Relaxed structures: Pm-3m TmAu(111) on Pm-3m CuAu3(111)

4 cells of TmAu(111) on 3 of CuAu3(111), with [1-10] along [1-21]; the film is strained by −1.3% and −1.3% in the plane and +1.5% along its normal. The learned potential PET-MAD placed the film on the substrate, for up to three pairs of terminations. DFT then relaxed up to 6 Å on each side of the interface, with the rest of the substrate held and the rest of the film rigid, and the same atoms of each slab alone.

The interface (69 Au, 15 Cu and 24 Tm atoms), relaxed in r2SCAN+rVV10:
108
Lattice="0 9.7949 0 -8.4826 -4.8975 0 0 0 36" pbc="T T F"
Au -7.085 -4.086 6.501
Au -5.65 -1.61 6.501
Au -7.05 0.805 6.5
Au -4.257 0.812 6.501
Au -1.395 0.805 6.5
Au -8.477 3.287 6.501
Au -2.822 3.287 6.501
Au -4.223 5.702 6.5
Au -1.43 5.709 6.501
Cu -8.481 -1.628 6.679
Cu -2.826 -1.628 6.679
Cu -5.653 3.27 6.679
Au -7.06 -2.451 8.879
Au -4.248 -2.452 8.88
Cu -5.661 0.004 8.853
Au -2.828 0.01 8.88
Cu -0.006 0.004 8.853
Au -7.075 2.446 8.88
Au -4.233 2.447 8.879
Au -1.42 2.446 8.88
Au -5.656 4.907 8.88
Cu -2.833 4.901 8.853
Au -0.001 4.907 8.88
Au -1.405 7.344 8.879
Cu -5.655 -3.265 11.179
Au -7.069 -0.816 11.179
Au -4.241 -0.816 11.179
Au -1.414 -0.816 11.179
Au -5.655 1.632 11.179
Cu -2.828 1.632 11.179
Au 0 1.633 11.179
Au -7.069 4.081 11.179
Au -4.241 4.081 11.179
Au -1.414 4.081 11.179
Au -2.828 6.53 11.179
Cu 0 6.53 11.179
Cu -2.714 -1.297 13.292
Au -4.01 0.956 13.303
Cu -5.808 3.057 13.296
Cu -6.592 -1.873 13.429
Au -1.283 5.663 13.391
Au -4.353 6.464 13.479
Au -2.917 3.434 13.56
Au -1.263 0.919 13.703
Au -6.98 5.466 13.662
Au -6.992 0.682 13.778
Au -8.479 3.166 13.759
Au -0.377 3.406 14.765
Au -4.86 -0.934 15.064
Au -4.926 4.443 15.258
Cu -5.138 1.726 15.353
Au -2.209 7.205 15.388
Cu -8.419 -4.742 15.944
Cu -2.437 4.681 15.971
Au -6.803 -2.629 16.212
Au -2.542 0.291 16.237
Au -7.171 2.83 16.414
Au -0.04 5.265 17.002
Au -3.855 2.732 17.268
Au -4.145 7.305 17.289
Tm -0.996 2.476 17.47
Tm -5.617 0.157 17.649
Tm -5.748 4.989 17.86
Tm -1.213 7.815 17.862
Au -2.691 5.069 18.662
Au -2.75 0.284 19.107
Au -6.883 -2.302 19.152
Au -6.924 2.646 19.287
Tm -8.443 0.147 19.881
Tm -4.023 -2.291 20.047
Tm -4.012 2.728 20.047
Tm -8.399 -4.65 20.085
Au -5.557 0.197 20.619
Au -5.558 5.132 20.978
Au -1.25 2.661 21.142
Au -1.176 7.489 21.053
Tm -2.727 0.204 22.048
Tm -6.861 -2.158 22.051
Tm -6.848 2.625 22.105
Tm -2.682 5.128 22.054
Au -8.319 -4.69 22.989
Au -8.334 0.231 22.999
Au -4.052 2.654 23.136
Au -4.07 -2.225 23.156
Tm -5.48 0.228 24.023
Tm -1.238 2.677 24.023
Tm -5.48 5.125 24.023
Tm -1.238 7.574 24.023
Au -6.889 -2.219 25.377
Au -2.648 0.23 25.377
Au -6.889 2.679 25.377
Au -2.648 5.127 25.377
Tm -8.306 -4.668 26.175
Tm -4.065 -2.22 26.175
Tm -8.306 0.229 26.175
Tm -4.065 2.678 26.175
Au -5.481 0.227 27.095
Au -1.24 2.676 27.095
Au -5.481 5.125 27.095
Au -1.24 7.574 27.095
Tm -6.891 -2.217 28.425
Tm -2.65 0.232 28.425
Tm -6.891 2.68 28.425
Tm -2.65 5.129 28.425
Au -8.305 -4.666 29.058
Au -4.064 -2.217 29.058
Au -8.305 0.231 29.058
Au -4.064 2.68 29.058

The strained slab of Pm-3m TmAu(111) alone (24 Au and 24 Tm atoms), relaxed in r2SCAN+rVV10:
48
Lattice="0 9.7949 0 -8.4826 -4.8975 0 0 0 25.6" pbc="T T F"
Tm -5.499 0.171 7.489
Tm -1.257 2.619 7.49
Tm -5.499 5.066 7.488
Tm -1.257 7.516 7.488
Au -6.909 -2.274 8.371
Au -2.668 0.174 8.37
Au -6.909 2.624 8.378
Au -2.668 5.073 8.375
Tm -8.325 -4.722 9.46
Tm -4.083 -2.274 9.46
Tm -8.323 0.172 9.46
Tm -4.08 2.621 9.46
Au -5.494 0.18 10.408
Au -1.252 2.629 10.412
Au -5.494 5.074 10.399
Au -1.252 7.523 10.401
Tm -6.896 -2.258 11.497
Tm -2.657 0.191 11.496
Tm -6.899 2.644 11.498
Tm -2.659 5.093 11.497
Au -8.307 -4.692 12.517
Au -4.065 -2.244 12.521
Au -8.306 0.203 12.507
Au -4.064 2.652 12.51
Tm -5.472 0.214 13.452
Tm -1.231 2.663 13.452
Tm -5.472 5.111 13.452
Tm -1.231 7.56 13.452
Au -6.882 -2.233 14.806
Au -2.641 0.216 14.806
Au -6.882 2.665 14.806
Au -2.641 5.113 14.806
Tm -8.299 -4.682 15.604
Tm -4.058 -2.234 15.604
Tm -8.299 0.215 15.604
Tm -4.058 2.664 15.604
Au -5.474 0.214 16.524
Au -1.233 2.662 16.524
Au -5.474 5.111 16.524
Au -1.233 7.56 16.524
Tm -6.884 -2.231 17.854
Tm -2.642 0.218 17.854
Tm -6.884 2.666 17.854
Tm -2.642 5.115 17.854
Au -8.298 -4.68 18.487
Au -4.057 -2.231 18.487
Au -8.298 0.218 18.487
Au -4.057 2.666 18.487

The interface (69 Au, 15 Cu and 24 Tm atoms), relaxed in r2SCAN+rVV10:
108
Lattice="0 9.7949 0 -8.4826 -4.8975 0 0 0 36" pbc="T T F"
Au -7.085 -4.086 6.543
Au -5.65 -1.61 6.543
Au -7.05 0.805 6.543
Au -4.257 0.812 6.543
Au -1.395 0.805 6.543
Au -8.477 3.287 6.543
Au -2.822 3.287 6.543
Au -4.223 5.702 6.543
Au -1.43 5.709 6.543
Cu -8.481 -1.628 6.721
Cu -2.826 -1.628 6.721
Cu -5.653 3.27 6.721
Au -7.06 -2.451 8.921
Au -4.248 -2.452 8.922
Cu -5.661 0.004 8.895
Au -2.828 0.01 8.923
Cu -0.006 0.004 8.895
Au -7.075 2.446 8.922
Au -4.233 2.447 8.921
Au -1.42 2.446 8.922
Au -5.656 4.907 8.923
Cu -2.833 4.901 8.895
Au -0.001 4.907 8.923
Au -1.405 7.344 8.921
Cu -5.655 -3.265 11.221
Au -7.069 -0.816 11.221
Au -4.241 -0.816 11.221
Au -1.414 -0.816 11.221
Au -5.655 1.632 11.221
Cu -2.828 1.632 11.221
Au 0 1.633 11.221
Au -7.069 4.081 11.221
Au -4.241 4.081 11.221
Au -1.414 4.081 11.221
Au -2.828 6.53 11.221
Cu 0 6.53 11.221
Au -7.07 -4.068 13.504
Au -5.644 -1.644 13.5
Cu -2.836 -1.629 13.527
Au -7.078 0.819 13.524
Au -1.442 0.787 13.543
Cu -5.654 3.266 13.525
Au -2.8 3.25 13.544
Cu -0.003 3.258 13.531
Au -4.25 5.705 13.51
Au -1.406 5.713 13.52
Au -0.002 8.15 13.526
Au -4.255 0.848 13.55
Cu -5.698 -0.072 15.72
Cu -8.401 4.892 15.726
Cu -2.864 4.96 15.718
Au -7.098 -2.425 15.857
Au -8.44 0.003 15.907
Au -2.993 0.002 15.941
Au -1.335 2.299 15.942
Au -7.089 2.479 15.891
Au -5.665 4.854 15.86
Au -1.433 7.303 15.887
Au -4.207 7.354 15.869
Au -4.144 2.587 15.956
Au -1.185 -0.665 17.974
Au -5.635 1.347 17.976
Au -1.675 4.19 17.979
Au -5.663 6.524 18.102
Tm -7.258 -0.914 18.482
Tm -2.83 1.617 18.501
Tm -6.912 3.964 18.485
Tm -2.826 6.725 18.467
Au -4.194 4.132 19.828
Au -8.458 -3.336 19.867
Au -4.308 -0.8 19.855
Au -0.001 6.522 19.937
Tm -5.645 1.629 20.784
Tm -1.435 4.065 20.789
Tm -5.655 6.519 20.841
Tm -1.422 8.972 20.783
Au -7.068 -0.794 21.802
Au -7.101 4.071 21.833
Au -2.822 1.63 21.903
Au -2.809 6.513 21.887
Tm -8.479 -3.266 22.868
Tm -4.243 -0.823 22.863
Tm -8.477 1.62 22.887
Tm -4.251 4.065 22.866
Au -5.657 1.622 23.739
Au -1.415 4.07 23.739
Au -5.657 6.519 23.739
Au -1.415 8.968 23.739
Tm -7.069 -0.825 24.88
Tm -2.828 1.623 24.88
Tm -7.069 4.072 24.88
Tm -2.828 6.521 24.88
Au -4.245 -0.823 26.134
Au -0.003 1.626 26.134
Au -4.245 4.074 26.134
Au -0.003 6.523 26.134
Tm -5.659 1.627 27.013
Tm -1.417 4.075 27.013
Tm -5.659 6.524 27.013
Tm -1.417 8.973 27.013
Au -7.074 -0.822 28.043
Au -2.833 1.627 28.043
Au -7.074 4.076 28.043
Au -2.833 6.524 28.043
Tm -4.248 -0.819 29.113
Tm -0.007 1.63 29.113
Tm -4.248 4.079 29.113
Tm -0.007 6.528 29.113

The strained slab of Pm-3m TmAu(111) alone (24 Au and 24 Tm atoms), relaxed in r2SCAN+rVV10:
48
Lattice="0 9.7949 0 -8.4826 -4.8975 0 0 0 25.6" pbc="T T F"
Au -5.65 1.609 7.448
Au -1.409 4.058 7.448
Au -5.65 6.506 7.448
Au -1.409 8.955 7.448
Tm -7.066 -0.844 8.029
Tm -2.825 1.605 8.029
Tm -7.066 4.053 8.029
Tm -2.825 6.502 8.029
Au -4.241 -0.848 9.24
Au 0 1.601 9.24
Au -4.241 4.05 9.24
Au 0 6.498 9.24
Tm -5.655 1.601 10.183
Tm -1.413 4.05 10.183
Tm -5.655 6.499 10.183
Tm -1.413 8.947 10.183
Au -7.067 -0.845 11.065
Au -2.826 1.603 11.065
Au -7.067 4.052 11.065
Au -2.826 6.501 11.065
Tm -8.48 -3.293 12.27
Tm -4.239 -0.844 12.27
Tm -8.48 1.605 12.27
Tm -4.239 4.053 12.27
Au -5.645 1.617 13.113
Au -1.403 4.066 13.113
Au -5.645 6.514 13.113
Au -1.403 8.963 13.113
Tm -7.057 -0.83 14.254
Tm -2.816 1.619 14.254
Tm -7.057 4.068 14.254
Tm -2.816 6.516 14.254
Au -8.474 -3.276 15.508
Au -4.233 -0.828 15.508
Au -8.474 1.621 15.508
Au -4.233 4.07 15.508
Tm -5.647 1.622 16.387
Tm -1.405 4.071 16.387
Tm -5.647 6.519 16.387
Tm -1.405 8.968 16.387
Au -7.062 -0.827 17.417
Au -2.821 1.622 17.417
Au -7.062 4.071 17.417
Au -2.821 6.52 17.417
Tm -8.477 -3.272 18.487
Tm -4.236 -0.823 18.487
Tm -8.477 1.626 18.487
Tm -4.236 4.074 18.487
